Relaxed point defects in MgSc2O4 (Fd-3m)

Each is one defect in a periodic cell, named by the atoms that it adds and removes. Nearby atoms may have rearranged, and its site needn't be the most stable one. Unless it was free, the lattice is the bulk crystal's, which may come from another functional.

O in place of one Mg atom (Mg11O49Sc24, charge -1, atomic moments summing to 0.9 μB), relaxed in r2SCAN:
84
Lattice="-8.7457 -4.3729 4.3729 -4.3729 4.3729 8.7457 -4.3729 8.7457 -4.3729" pbc="T T T"
Sc -4.364 6.467 -2.215
O -6.467 6.646 -2.127
O -10.737 4.187 -0.205
O -4.429 6.662 -0.115
O -6.435 8.689 -0.124
Sc -2.164 2.189 -0.007
Sc -8.766 4.384 -0.012
O -8.642 6.511 0.047
Sc -6.55 6.552 -0.007
O -4.322 2.126 0.071
O -6.6 4.471 0.062
Mg -7.642 1.105 1.091
Mg -7.634 9.862 1.06
O -13.347 4.354 1.528
O -4.361 0.075 2.118
O -11.012 2.089 2.099
O -2.276 2.087 2.122
O -8.657 4.463 2.1
O -6.596 6.51 2.086
O -8.814 -0.046 2.228
Sc -2.338 -0.015 2.184
Sc -4.393 2.227 2.164
O -6.487 2.287 2.25
O -4.439 4.318 2.24
Sc -6.563 4.399 2.182
Sc -8.764 6.579 2.166
O -8.774 8.712 2.233
O -12.35 4.452 2.425
O -10.738 6.77 2.355
Mg -9.876 3.324 3.242
Mg -5.528 -1.12 3.313
Mg -5.455 7.646 3.294
O -8.928 -1.984 4.191
O -10.892 -0.047 4.283
O -4.443 2.269 4.276
O -6.472 4.321 4.283
Sc -10.91 6.57 4.341
O -8.779 6.635 4.301
O -10.831 8.705 4.316
Sc -8.714 8.732 4.327
Sc -8.755 0.006 4.364
O -6.637 0.111 4.44
O -8.678 2.162 4.431
Sc -6.566 2.207 4.373
Sc -4.357 4.383 4.369
O -13.038 6.468 4.444
O -6.614 8.802 4.434
O -8.66 10.826 4.435
Sc -13.101 4.372 4.491
O -10.973 4.451 4.515
Mg -12.015 9.855 5.435
Mg -12.011 1.113 5.457
Mg -7.642 5.466 5.456
O -8.671 0.105 6.485
Sc -8.736 2.202 6.543
O -6.624 2.162 6.483
O -4.29 4.439 6.466
O -13.028 4.451 6.513
O -10.986 6.503 6.495
O -8.673 8.823 6.473
Sc -6.549 0.01 6.56
O -10.855 2.279 6.626
O -8.813 4.321 6.636
Sc -10.904 4.401 6.577
O -15.197 6.605 6.587
Sc -13.084 6.606 6.563
O -6.502 6.63 6.609
Sc -15.29 8.737 6.558
O -13.146 8.687 6.592
Mg -9.811 -1.111 7.622
Mg -5.436 3.317 7.687
Mg -9.836 7.66 7.65
Sc -10.929 2.176 8.737
O -8.818 2.277 8.662
O -10.865 4.3 8.68
Sc -8.771 4.394 8.725
Sc -15.28 6.572 8.718
O -13.149 6.625 8.659
O -10.992 0.067 8.779
O -13.034 2.11 8.8
O -6.697 4.439 8.815
O -10.997 2.109 10.838
Sc -15.274 4.357 10.908
Sc -13.106 2.183 10.955

O in place of one Sc atom (Mg12O49Sc23, charge +1, atomic moments summing to 1.7 μB), loosely relaxed in r2SCAN:
84
Lattice="-8.7457 -4.3729 4.3729 -4.3729 4.3729 8.7457 -4.3729 8.7457 -4.3729" pbc="T T T"
Sc -4.348 6.654 -2.236
O -6.453 6.678 -2.128
O -10.895 4.259 -0.057
O -4.423 6.615 -0.146
O -6.453 8.679 -0.097
Sc -2.2 2.214 -0.008
Sc -6.546 6.543 -0.033
O -4.318 2.119 0.062
Sc -8.803 4.374 0.061
O -6.663 4.442 0.081
O -8.654 6.483 0.055
Mg -7.626 9.864 1.047
Mg -7.669 1.074 1.085
Mg -11.994 5.506 1.099
O -4.289 0.08 2.117
O -11.04 2.045 2.066
O -2.261 2.141 2.108
O -6.582 6.497 2.071
O -8.818 8.698 2.071
Sc -10.807 8.799 2.133
Sc -2.185 0.045 2.179
Sc -4.385 2.204 2.179
O -6.501 2.266 2.24
O -13.167 4.322 2.248
O -4.455 4.309 2.239
Sc -6.575 4.395 2.199
O -8.686 4.486 2.151
Sc -8.654 6.716 2.17
O -8.821 -0.079 2.273
O -10.809 6.7 2.297
Mg -5.458 -1.073 3.297
Mg -9.841 3.238 3.25
Mg -5.417 7.627 3.256
O -10.897 -0.065 4.24
O -8.824 -2.105 4.31
Sc -6.566 2.195 4.341
O -4.448 2.268 4.271
O -6.458 4.283 4.303
Sc -4.347 4.372 4.348
O -8.75 6.363 4.276
Sc -8.771 -0.001 4.397
Sc -13.122 4.374 4.381
O -10.991 4.422 4.423
O -12.971 6.506 4.422
Sc -10.88 6.462 4.351
O -6.442 8.794 4.446
O -8.649 11.13 4.38
O -6.646 0.08 4.45
O -8.679 2.103 4.454
O -10.712 8.711 4.628
O -9.298 8.744 4.924
Mg -12.025 1.089 5.445
Mg -7.568 5.365 5.541
Mg -12.114 9.958 5.623
O -8.996 8.779 6.342
Sc -6.505 8.691 6.435
O -8.611 0.066 6.523
O -6.631 2.131 6.482
O -13.02 4.44 6.457
O -4.301 4.464 6.46
O -10.987 6.44 6.456
Sc -13.081 6.576 6.546
O -10.853 2.232 6.636
Sc -8.737 2.16 6.577
Sc -10.924 4.328 6.559
O -15.187 6.622 6.585
O -6.481 6.614 6.632
Sc -15.316 8.724 6.578
O -8.807 4.266 6.655
O -13.198 8.676 6.666
Mg -5.54 3.381 7.568
Mg -9.817 -1.087 7.652
Mg -9.993 7.534 7.743
O -8.806 2.253 8.694
O -10.862 4.293 8.663
Sc -15.287 6.403 8.657
O -13.171 6.638 8.654
O -10.984 0.064 8.83
O -13.014 2.104 8.824
Sc -10.922 2.17 8.759
Sc -8.752 4.373 8.754
O -6.653 4.481 8.808
O -10.985 2.107 10.875
Sc -13.087 2.179 10.943

O in place of one Sc atom (Mg12O49Sc23, charge -1), loosely relaxed in r2SCAN:
84
Lattice="-8.7457 -4.3729 4.3729 -4.3729 4.3729 8.7457 -4.3729 8.7457 -4.3729" pbc="T T T"
Sc -4.44 6.513 -2.333
O -6.534 6.647 -2.124
O -10.865 4.309 -0.081
O -4.447 6.623 -0.108
O -6.456 8.662 -0.092
Sc -2.174 2.205 0.019
Sc -8.792 4.353 0.043
Sc -6.537 6.54 -0.033
O -4.305 2.105 0.084
O -6.668 4.436 0.102
O -8.67 6.478 0.062
Mg -7.635 9.854 1.036
Mg -7.701 1.085 1.088
Mg -12.002 5.477 1.111
O -8.844 8.684 2.005
O -4.305 0.09 2.123
O -11.056 2.061 2.063
O -2.262 2.133 2.125
O -6.631 6.495 2.1
Sc -8.729 6.721 2.112
Sc -2.18 0.016 2.193
Sc -4.387 2.206 2.176
O -6.507 2.27 2.243
O -13.195 4.309 2.247
O -4.461 4.319 2.242
Sc -6.601 4.392 2.202
O -8.697 4.501 2.152
O -8.846 -0.084 2.254
O -10.819 6.674 2.299
Sc -10.834 8.846 2.282
Mg -9.883 3.268 3.235
Mg -5.385 7.603 3.196
Mg -5.464 -1.062 3.311
O -8.804 -2.112 4.311
O -10.864 -0.082 4.264
O -4.449 2.281 4.268
Sc -13.077 4.35 4.32
O -6.469 4.298 4.298
O -11.113 8.683 4.272
Sc -8.746 0.013 4.371
O -6.661 0.1 4.429
O -8.69 2.137 4.428
Sc -6.567 2.168 4.36
Sc -4.352 4.375 4.359
O -10.968 4.499 4.422
O -13.057 6.474 4.446
Sc -11.007 6.721 4.387
O -6.391 8.807 4.381
O -8.676 11.068 4.44
O -8.649 6.68 4.484
O -8.195 7.954 4.935
Mg -12.028 1.083 5.416
Mg -12.082 9.852 5.482
Mg -7.52 5.335 5.595
O -13.011 4.435 6.443
O -8.688 0.1 6.457
O -6.65 2.191 6.468
Sc -10.91 4.39 6.518
O -4.298 4.468 6.46
O -11.019 6.491 6.486
Sc -6.627 8.682 6.474
Sc -8.758 2.169 6.552
O -10.875 2.268 6.61
O -8.816 4.298 6.646
Sc -13.15 6.539 6.581
O -15.241 6.65 6.583
O -6.445 6.583 6.668
O -13.211 8.661 6.663
O -8.738 8.792 6.701
Mg -9.807 -1.066 7.649
Mg -5.471 3.326 7.648
Mg -9.921 7.598 7.729
Sc -10.941 2.205 8.731
O -8.848 2.279 8.669
O -10.877 4.318 8.657
Sc -15.445 6.508 8.678
O -13.22 6.631 8.67
O -10.991 0.089 8.809
O -13.032 2.106 8.81
Sc -8.762 4.372 8.761
O -6.659 4.469 8.821
Sc -10.926 0.019 10.933
O -10.988 2.136 10.856
Sc -13.092 2.201 10.941

O in place of one Sc atom (Mg12O49Sc23, charge -3), loosely relaxed in r2SCAN:
84
Lattice="-8.7457 -4.3729 4.3729 -4.3729 4.3729 8.7457 -4.3729 8.7457 -4.3729" pbc="T T T"
Sc -4.417 6.467 -2.287
Sc -6.525 8.769 -2.188
O -6.532 6.666 -2.111
O -10.863 4.341 -0.083
O -4.466 6.675 -0.059
O -6.46 8.698 -0.102
Sc -2.176 2.235 0.015
Sc -8.786 4.394 0.047
Sc -6.553 6.584 0.002
O -4.299 2.121 0.092
O -6.641 4.471 0.107
O -8.651 6.491 0.08
Mg -7.615 9.88 1.028
Mg -7.716 1.11 1.081
Mg -11.997 5.485 1.119
O -8.867 8.713 1.879
O -4.298 0.104 2.137
O -11.024 2.112 2.092
O -2.249 2.15 2.126
O -8.658 4.42 2.095
O -6.602 6.507 2.134
Sc -4.37 2.22 2.181
O -6.485 2.268 2.25
O -4.44 4.327 2.24
Sc -6.596 4.394 2.201
O -8.81 -0.073 2.277
O -13.198 4.341 2.253
O -10.834 6.666 2.286
Sc -8.701 6.73 2.268
Sc -10.823 8.82 2.29
Mg -9.864 3.304 3.252
Mg -5.419 7.681 3.267
Mg -5.446 -1.056 3.355
O -11.243 8.707 4.246
O -8.811 -2.108 4.304
O -10.84 -0.073 4.304
O -4.424 2.301 4.266
O -6.426 4.278 4.31
Sc -13.071 4.392 4.329
O -8.823 5.942 4.284
O -8.872 7.44 4.254
Sc -8.75 0.033 4.365
O -6.67 0.112 4.423
O -8.67 2.161 4.446
Sc -6.544 2.167 4.371
Sc -4.339 4.391 4.352
Sc -10.849 6.721 4.417
O -11.023 4.42 4.456
O -13.036 6.489 4.464
O -6.348 8.869 4.468
O -8.658 11.072 4.462
Mg -12.033 1.11 5.403
Mg -12.089 9.877 5.5
Mg -7.515 5.301 5.603
O -8.692 0.112 6.445
Sc -6.673 8.72 6.444
O -6.639 2.197 6.477
Sc -10.917 4.397 6.519
O -13.011 4.468 6.475
O -4.304 4.481 6.462
O -10.98 6.507 6.516
Sc -8.745 2.167 6.571
O -10.867 2.269 6.633
Sc -13.112 6.581 6.564
O -6.468 6.6 6.649
O -15.226 6.668 6.585
Sc -15.306 8.769 6.59
O -8.808 4.278 6.691
O -13.22 8.697 6.657
O -8.65 8.87 6.768
Mg -9.758 -1.055 7.671
Mg -5.45 3.319 7.666
Mg -9.85 7.681 7.7
Sc -10.934 2.219 8.749
O -8.849 2.301 8.692
O -10.877 4.326 8.674
Sc -15.405 6.467 8.699
O -13.177 6.678 8.65
O -10.978 0.103 8.817
O -13.024 2.121 8.815
Sc -8.764 4.391 8.778
O -6.654 4.481 8.814
Sc -13.102 2.235 10.938
O -10.989 2.151 10.869

O in place of one Sc atom (Mg12O49Sc23, charge -5), loosely relaxed in r2SCAN:
84
Lattice="-8.7457 -4.3729 4.3729 -4.3729 4.3729 8.7457 -4.3729 8.7457 -4.3729" pbc="T T T"
Sc -4.411 6.448 -2.286
Sc -6.496 8.776 -2.189
O -6.516 6.634 -2.119
O -10.86 4.293 -0.063
O -4.451 6.614 -0.066
O -6.431 8.647 -0.121
Sc -2.174 2.225 0.015
O -8.587 6.357 0.042
Sc -6.545 6.541 0.018
O -4.305 2.117 0.095
Sc -8.769 4.345 0.064
O -6.605 4.425 0.123
Mg -7.55 9.892 0.961
Mg -7.686 1.112 1.124
Mg -12.028 5.452 1.091
O -8.914 8.603 1.288
O -11.016 2.089 2.101
O -2.271 2.094 2.072
O -8.618 4.365 2.071
O -6.587 6.512 2.142
O -8.838 -0.079 2.248
O -4.271 0.114 2.193
Sc -4.327 2.239 2.186
Sc -6.592 4.404 2.227
O -10.908 6.594 2.212
O -6.464 2.277 2.273
O -13.182 4.293 2.255
O -4.414 4.343 2.252
Sc -10.775 8.772 2.338
Sc -8.72 6.759 2.385
Mg -9.808 3.41 3.311
Mg -5.413 7.663 3.279
O -9.437 8.16 3.67
Mg -5.15 -0.792 3.801
O -8.876 5.843 4.242
O -11.815 8.609 4.21
O -8.828 -2.114 4.287
O -10.871 -0.078 4.278
O -4.393 2.327 4.259
Sc -13.052 4.348 4.343
O -6.379 4.281 4.324
Sc -8.771 0.062 4.35
O -6.754 0.164 4.383
Sc -6.525 2.178 4.399
Sc -4.295 4.393 4.356
Sc -10.723 6.767 4.4
O -6.42 8.822 4.447
O -8.655 2.204 4.463
O -11.047 4.359 4.502
O -13.074 6.361 4.531
O -8.65 11.1 4.467
Mg -11.993 1.114 5.43
Mg -7.599 5.337 5.515
Mg -12.152 9.897 5.57
O -8.731 0.163 6.367
Sc -6.678 8.688 6.436
O -6.604 2.174 6.509
O -12.992 4.426 6.51
Sc -10.887 4.403 6.525
O -4.299 4.463 6.468
O -10.97 6.511 6.529
Sc -8.715 2.178 6.592
Sc -13.097 6.54 6.572
O -15.237 6.632 6.601
O -6.483 6.575 6.632
Sc -15.304 8.776 6.623
O -10.844 2.274 6.657
O -8.789 4.279 6.736
O -13.236 8.646 6.684
O -8.668 8.824 6.696
Mg -5.451 3.328 7.666
Mg -9.834 7.663 7.704
Mg -9.297 -0.776 7.984
O -8.859 2.326 8.725
O -10.865 4.34 8.704
Sc -15.404 6.446 8.706
O -13.182 6.612 8.667
O -10.92 0.115 8.849
O -13.021 2.118 8.812
Sc -10.931 2.239 8.793
Sc -8.762 4.393 8.819
O -6.65 4.463 8.815
O -11.038 2.1 10.856
Sc -13.1 2.224 10.942

O in place of one Sc atom (Mg12O49Sc23, charge -2, atomic moments summing to 0.9 μB), loosely relaxed in r2SCAN:
84
Lattice="-8.7457 -4.3729 4.3729 -4.3729 4.3729 8.7457 -4.3729 8.7457 -4.3729" pbc="T T T"
Sc -4.428 6.455 -2.301
Sc -6.525 8.762 -2.19
O -6.537 6.659 -2.105
O -10.865 4.329 -0.079
O -4.461 6.666 -0.065
O -6.453 8.689 -0.1
Sc -2.177 2.229 0.018
Sc -8.792 4.369 0.045
Sc -6.541 6.571 -0.005
O -4.302 2.116 0.092
O -6.655 4.464 0.108
O -8.667 6.494 0.078
Mg -7.603 9.882 1.023
Mg -7.705 1.102 1.083
Mg -12.004 5.477 1.113
O -8.838 8.705 1.943
O -4.298 0.098 2.131
O -11.034 2.102 2.081
O -2.254 2.142 2.129
O -8.68 4.471 2.124
O -6.63 6.512 2.13
Sc -4.375 2.213 2.18
O -4.453 4.324 2.245
Sc -6.594 4.401 2.199
Sc -8.728 6.705 2.168
O -8.798 -0.075 2.283
O -6.494 2.276 2.25
O -13.195 4.329 2.253
O -10.828 6.68 2.289
Sc -10.834 8.842 2.281
Mg -9.871 3.28 3.245
Mg -5.46 -1.056 3.325
Mg -5.421 7.672 3.263
O -8.808 -2.105 4.31
O -10.833 -0.076 4.318
O -4.428 2.293 4.27
O -6.441 4.287 4.306
Sc -13.071 4.37 4.326
O -8.841 7.555 4.271
O -11.167 8.707 4.278
Sc -8.749 0.023 4.367
O -6.647 0.111 4.449
O -8.668 2.151 4.449
Sc -6.546 2.178 4.362
Sc -4.342 4.387 4.359
O -10.992 4.472 4.437
O -8.748 6.154 4.364
O -13.038 6.494 4.449
Sc -10.947 6.705 4.389
O -8.671 11.034 4.449
O -6.37 8.849 4.465
Mg -12.034 1.101 5.412
Mg -12.092 9.881 5.514
Mg -7.472 5.291 5.644
O -8.666 0.111 6.469
O -6.639 2.192 6.475
Sc -10.917 4.401 6.523
O -13.008 4.463 6.463
O -4.304 4.478 6.465
O -10.985 6.512 6.487
Sc -6.659 8.715 6.457
Sc -8.753 2.179 6.571
O -10.865 2.275 6.623
Sc -13.122 6.569 6.574
O -15.223 6.658 6.581
Sc -15.307 8.762 6.592
O -8.81 4.287 6.675
O -6.456 6.605 6.662
O -13.215 8.687 6.662
O -8.651 8.849 6.747
Mg -9.791 -1.056 7.657
Mg -5.449 3.313 7.667
Mg -9.854 7.673 7.696
Sc -10.936 2.213 8.741
O -8.845 2.292 8.688
O -10.871 4.324 8.664
Sc -15.419 6.455 8.688
O -13.181 6.666 8.654
O -10.985 0.098 8.819
O -13.024 2.116 8.816
Sc -8.757 4.387 8.774
O -6.652 4.477 8.813
O -10.988 2.142 10.862
Sc -13.099 2.23 10.941

O in place of one Sc atom (Mg12O49Sc23, charge -4, atomic moments summing to 0.9 μB), loosely relaxed in r2SCAN:
84
Lattice="-8.7457 -4.3729 4.3729 -4.3729 4.3729 8.7457 -4.3729 8.7457 -4.3729" pbc="T T T"
Sc -4.423 6.44 -2.297
Sc -6.496 8.78 -2.183
O -6.521 6.631 -2.115
O -10.863 4.291 -0.061
O -4.441 6.621 -0.065
O -6.429 8.647 -0.11
Sc -2.17 2.229 0.024
Sc -6.531 6.533 0.01
O -4.304 2.116 0.096
Sc -8.778 4.34 0.071
O -6.62 4.422 0.129
O -8.593 6.37 0.059
Mg -7.558 9.892 0.967
Mg -7.682 1.102 1.116
Mg -12.029 5.455 1.088
O -8.931 8.608 1.363
O -11.028 2.085 2.089
O -2.266 2.101 2.086
O -8.65 4.417 2.119
O -6.598 6.506 2.136
O -4.272 0.112 2.193
Sc -4.33 2.235 2.186
Sc -6.588 4.398 2.228
O -10.906 6.615 2.212
O -8.828 -0.074 2.253
O -6.474 2.276 2.274
O -13.178 4.291 2.254
O -4.427 4.34 2.257
Sc -8.723 6.729 2.29
Sc -10.806 8.76 2.308
Mg -9.863 3.314 3.254
Mg -5.414 7.658 3.275
Mg -5.164 -0.796 3.782
O -9.317 8.032 3.794
O -11.748 8.611 4.187
O -8.823 -2.109 4.293
O -10.864 -0.074 4.288
Sc -8.773 0.056 4.345
O -4.41 2.32 4.264
Sc -13.044 4.341 4.338
O -6.405 4.295 4.33
O -8.839 6.058 4.277
O -6.745 0.163 4.417
O -8.668 2.198 4.449
Sc -6.54 2.187 4.394
Sc -4.301 4.393 4.361
Sc -10.823 6.73 4.394
O -6.406 8.824 4.45
O -8.67 11.06 4.449
O -10.997 4.417 4.467
O -13.055 6.371 4.524
Mg -12.001 1.102 5.435
Mg -7.571 5.366 5.545
Mg -12.147 9.895 5.56
O -8.698 0.163 6.373
Sc -6.677 8.686 6.44
O -6.606 2.157 6.51
O -12.987 4.421 6.496
Sc -10.889 4.399 6.528
O -4.296 4.465 6.468
O -10.98 6.506 6.518
Sc -8.722 2.188 6.576
O -10.842 2.277 6.643
Sc -13.107 6.532 6.586
O -15.234 6.63 6.596
O -6.473 6.587 6.643
Sc -15.298 8.779 6.622
O -8.787 4.295 6.711
O -13.226 8.647 6.686
O -8.668 8.825 6.71
Mg -5.454 3.33 7.661
Mg -9.842 7.658 7.702
Mg -9.324 -0.786 7.963
O -8.851 2.32 8.706
O -10.859 4.34 8.689
Sc -15.415 6.439 8.694
O -13.182 6.62 8.676
O -10.923 0.114 8.846
O -13.018 2.116 8.813
Sc -10.928 2.236 8.788
Sc -8.755 4.394 8.815
O -6.648 4.465 8.819
O -11.027 2.104 10.854
Sc -13.092 2.229 10.947

Mg in place of one O atom (Mg13O47Sc24, charge +2), loosely relaxed in r2SCAN:
84
Lattice="-8.7457 -4.3729 4.3729 -4.3729 4.3729 8.7457 -4.3729 8.7457 -4.3729" pbc="T T T"
Sc -4.334 6.577 -2.126
O -6.445 6.675 -2.073
Sc -6.554 8.778 -2.136
O -4.405 6.689 -0.06
O -6.425 8.718 -0.062
Sc -2.198 2.228 0.018
O -10.95 4.386 0.014
Sc -6.517 6.596 0.028
O -4.266 2.108 0.088
Sc -8.725 4.437 0.053
Mg -13.031 4.486 0.087
O -6.619 4.489 0.109
O -8.641 6.534 0.136
Mg -7.626 1.106 1.099
Mg -7.606 9.88 1.109
Mg -11.557 5.782 1.552
O -4.253 0.075 2.11
O -10.984 2.14 2.132
O -2.252 2.126 2.13
O -6.566 6.522 2.147
Sc -10.91 0.026 2.205
Sc -4.353 2.193 2.206
O -6.469 2.28 2.244
O -13.102 4.386 2.167
Sc -6.526 4.393 2.213
O -8.658 4.52 2.157
Sc -10.916 8.763 2.199
O -8.797 -0.076 2.274
O -4.426 4.307 2.305
Sc -8.62 6.641 2.26
O -8.801 8.743 2.291
Mg -5.435 -1.088 3.294
Mg -9.81 3.303 3.305
Mg -5.415 7.691 3.308
O -8.77 -2.218 4.344
O -10.842 -0.075 4.318
Sc -6.587 2.161 4.315
O -4.452 2.265 4.33
O -6.472 4.289 4.334
O -8.769 6.724 4.346
O -10.825 8.743 4.314
Sc -8.723 -0.044 4.393
O -8.688 2.07 4.428
Sc -13.061 4.439 4.389
Sc -4.371 4.36 4.405
Sc -8.73 8.829 4.386
O -8.678 11.057 4.438
O -6.626 0.041 4.457
O -10.958 4.52 4.457
O -12.981 6.535 4.475
Sc -10.856 6.641 4.496
O -6.617 8.875 4.459
Mg -12.016 1.107 5.489
Mg -7.626 5.492 5.489
Mg -12.007 9.88 5.509
O -6.724 2.043 6.392
O -8.658 0.042 6.49
Sc -8.802 2.162 6.528
O -13.008 4.488 6.496
O -10.969 6.522 6.549
O -8.656 8.875 6.498
O -10.872 2.281 6.647
O -8.782 4.29 6.643
Sc -10.904 4.394 6.589
Sc -13.087 6.595 6.598
Sc -15.251 8.779 6.562
O -4.308 4.427 6.665
O -15.189 6.675 6.671
O -6.459 6.662 6.655
O -13.178 8.718 6.689
Mg -5.653 3.106 7.461
Mg -9.821 -1.087 7.679
Mg -9.808 7.692 7.7
O -8.785 2.265 8.664
O -10.811 4.307 8.689
Sc -8.711 4.361 8.743
O -13.176 6.688 8.711
O -13.027 2.107 8.849
Sc -10.909 2.193 8.763
O -6.451 4.428 8.807
Sc -15.242 6.578 8.783
O -11.004 0.075 8.863
O -10.984 2.125 10.864
Sc -13.097 2.227 10.917

Mg in place of one O atom (Mg13O47Sc24, charge +4), loosely relaxed in r2SCAN:
84
Lattice="-8.7457 -4.3729 4.3729 -4.3729 4.3729 8.7457 -4.3729 8.7457 -4.3729" pbc="T T T"
Sc -4.376 6.533 -2.097
Sc -6.537 8.786 -2.117
O -6.524 6.643 -2.041
O -10.956 4.412 -0.053
Sc -2.162 2.224 0.016
Sc -8.735 4.384 0.046
Sc -6.509 6.588 0.014
O -4.456 6.642 -0.021
O -6.493 8.681 -0.031
O -4.226 2.138 0.06
O -6.661 4.491 0.108
O -8.935 6.528 0.189
Mg -12.946 4.549 0.415
Mg -7.636 1.095 1.095
Mg -7.643 9.859 1.116
O -4.195 0.167 2.018
O -11.018 2.128 2.141
O -2.213 2.148 2.12
Sc -10.929 0.022 2.201
Sc -4.305 2.243 2.166
O -6.455 2.253 2.247
Sc -6.53 4.355 2.19
O -8.669 4.539 2.161
O -6.568 6.511 2.154
O -8.811 -0.077 2.267
O -13.215 4.253 2.315
O -4.441 4.322 2.274
Sc -8.505 6.616 2.286
O -8.854 8.681 2.293
Mg -5.245 -0.883 3.14
Mg -9.844 3.32 3.292
Mg -5.407 7.698 3.319
Mg -6.706 -2.336 4.327
O -8.699 -2.204 4.294
O -10.826 -0.069 4.316
Sc -6.565 2.209 4.3
O -4.46 2.242 4.302
O -6.474 4.271 4.311
O -8.833 6.695 4.306
O -10.854 8.676 4.285
Sc -8.756 0.01 4.373
O -8.661 2.079 4.422
Sc -13.073 4.42 4.383
Sc -4.35 4.371 4.37
Sc -8.74 8.824 4.4
O -6.606 -0.193 4.512
O -10.968 4.532 4.482
O -12.962 6.525 4.482
O -6.648 8.866 4.451
O -8.684 11.054 4.471
Sc -10.883 6.614 4.66
Mg -12.008 1.104 5.501
Mg -7.643 5.476 5.468
Mg -12.031 9.848 5.504
O -6.669 2.105 6.408
O -8.611 0.058 6.486
Sc -8.802 2.19 6.529
O -13.016 4.47 6.513
O -4.28 4.451 6.543
Sc -15.273 8.696 6.502
O -8.686 8.831 6.486
Sc -6.552 0.182 6.609
O -8.791 4.29 6.619
Sc -10.937 4.352 6.622
O -10.988 6.507 6.609
Sc -13.141 6.553 6.622
O -6.471 6.652 6.635
O -10.854 2.266 6.677
O -15.224 6.636 6.673
O -13.192 8.676 6.685
Mg -5.558 3.218 7.473
Mg -9.784 -1.086 7.666
Mg -9.808 7.696 7.727
O -8.764 2.284 8.666
O -10.779 4.303 8.713
Sc -8.657 4.398 8.693
O -13.207 6.673 8.727
O -10.98 0.089 8.834
O -12.991 2.117 8.826
Sc -10.863 2.205 8.796
O -6.386 4.467 8.829
Sc -15.283 6.576 8.8
Sc -13.161 2.212 10.856
O -10.95 2.142 11.01

Mg in place of one O atom (Mg13O47Sc24, charge +3, atomic moments summing to 0.4 μB), loosely relaxed in r2SCAN:
84
Lattice="-8.7457 -4.3729 4.3729 -4.3729 4.3729 8.7457 -4.3729 8.7457 -4.3729" pbc="T T T"
Sc -4.385 6.528 -2.088
Sc -6.546 8.78 -2.114
O -6.526 6.645 -2.041
Sc -2.159 2.229 0.015
O -10.942 4.409 -0.047
Sc -8.721 4.378 0.04
Sc -6.544 6.589 0.033
O -4.466 6.64 -0.013
O -6.495 8.685 -0.032
O -4.229 2.138 0.053
O -6.65 4.482 0.105
O -8.874 6.527 0.138
Mg -11.057 6.429 0.161
Mg -12.938 4.552 0.419
Mg -7.632 1.101 1.095
Mg -7.634 9.87 1.121
O -4.208 0.166 2.019
O -11.018 2.124 2.14
O -2.222 2.145 2.115
O -8.665 4.52 2.15
Sc -10.924 0.018 2.199
Sc -4.32 2.25 2.162
Sc -6.541 4.376 2.205
O -6.615 6.514 2.154
O -8.806 -0.07 2.268
O -6.455 2.261 2.25
O -13.229 4.244 2.316
O -4.438 4.33 2.283
Sc -8.623 6.618 2.279
O -8.821 8.722 2.305
Mg -5.271 -0.912 3.119
Mg -9.847 3.321 3.281
Mg -5.429 7.687 3.308
O -8.701 -2.194 4.303
O -10.826 -0.063 4.318
Sc -6.552 2.179 4.318
O -4.447 2.251 4.298
O -6.467 4.269 4.32
O -8.807 6.698 4.331
O -10.847 8.703 4.31
Sc -8.752 0.024 4.374
O -8.66 2.091 4.42
Sc -13.084 4.407 4.388
Sc -4.349 4.372 4.381
Sc -8.741 8.813 4.4
O -6.604 -0.136 4.468
O -10.979 4.503 4.476
O -12.989 6.513 4.474
Sc -10.896 6.599 4.52
O -6.638 8.868 4.458
O -8.675 11.062 4.48
Mg -12.008 1.111 5.504
Mg -7.631 5.482 5.471
Mg -12.025 9.851 5.506
O -6.663 2.073 6.413
O -8.632 0.067 6.483
Sc -8.777 2.184 6.53
O -13.015 4.466 6.516
O -10.983 6.508 6.536
Sc -15.265 8.72 6.522
O -8.675 8.832 6.496
Sc -6.549 0.079 6.611
O -8.78 4.294 6.619
Sc -10.924 4.373 6.599
O -4.28 4.447 6.555
Sc -13.118 6.56 6.599
O -6.457 6.65 6.642
O -10.846 2.273 6.677
O -15.214 6.65 6.674
O -13.184 8.678 6.68
Mg -5.558 3.193 7.479
Mg -9.79 -1.09 7.659
Mg -9.821 7.681 7.694
O -8.769 2.288 8.673
O -10.78 4.31 8.706
Sc -8.664 4.399 8.691
O -13.195 6.669 8.715
O -10.978 0.095 8.84
O -12.996 2.121 8.832
Sc -10.873 2.209 8.786
O -6.392 4.466 8.828
Sc -15.276 6.574 8.793
Sc -13.134 2.215 10.879
O -10.96 2.137 11.025
